Crystal record: La2GaAl2Sb (P-6m2)

La2GaAl2Sb was built from La2GaAl2Ge (P-6m2; itself a constructed crystal) by replacing Ge by Sb.

Method
Structure relaxed by r2SCAN in the program VASP. Relaxed separately: PBEsol (VASP), the machine-learned potential PET-MAD-S 1.6 and TM (VASP).

Computing times, on virtual CPUs of a shared AMD EPYC server
Method | k-points | One run
r2SCAN (VASP) | 10×10×4 | 3.3 min on 2 CPUs
PBEsol (VASP) | 10×10×4 | 2.2 min on 1 CPU
LAK (VASP) | 10×10×4 | 8.6 min on 1 CPU
TM (VASP) | 10×10×4 | 3.4 min on 8 CPUs
HSE06 (VASP) | 8×8×4 | 9.7 min on 16 CPUs
HSEsol (VASP) | 8×8×4 | 6.4 min on 16 CPUs
PET-MAD-S 1.6 | n/a | under 1 s on 1 CPU
One run is the wall time to compute the 6-atom cell from scratch, at fixed geometry with those k-points, plus any analysis of its bands, orbitals and charges, which differs between methods. HSE06 (VASP) takes its exact exchange from every second k-point along each axis. HSEsol (VASP) takes its exact exchange from every second k-point along each axis.

TM is Tao and Mo's meta-GGA, which comes from an expansion of the density matrix. The density of states is a broadened average over interpolated bands, and can be 20% or more from the value at the Fermi level itself.

Structure
data_La2GaAl2Sb
_symmetry_space_group_name_H-M 'P-6m2'
_symmetry_Int_Tables_number 187
_cell_length_a 4.503
_cell_length_b 4.503
_cell_length_c 8.725
_cell_angle_alpha 90
_cell_angle_beta 90
_cell_angle_gamma 120
loop_
_atom_site_label
_atom_site_fract_x
_atom_site_fract_y
_atom_site_fract_z
Al1 0.6667 0.3333 0
Al2 0.6667 0.3333 0.5
Ga1 0.3333 0.6667 0
Sb1 0.3333 0.6667 0.5
La1 0 0 0.2478

Stability
At 0 K, PET-MAD-S 1.6 finds no imaginary vibration in a supercell of 48 atoms.

Properties
Property | Method and value
Formation energy (eV/atom) | r2SCAN gives −0.713, PBEsol gives −0.627, PET-MAD-S 1.6 gives −0.700, TM gives −0.661
Volume per atom (Å³) | r2SCAN gives 25.54, PBEsol gives 24.57, PET-MAD-S 1.6 gives 25.65, TM gives 24.59
Bulk modulus (GPa) | PET-MAD-S 1.6 gives 67
Density of states at E_F (states/eV per atom) | r2SCAN gives 0.23, PBEsol gives 0.25, TM gives 0.23

It has no band gap in r2SCAN. It has none in HSE06 or HSEsol either. r2SCAN in the program GPAW has no result, as it didn't converge within the allowed steps. PBEsol in the program GPAW has no result, as it didn't converge within the allowed steps.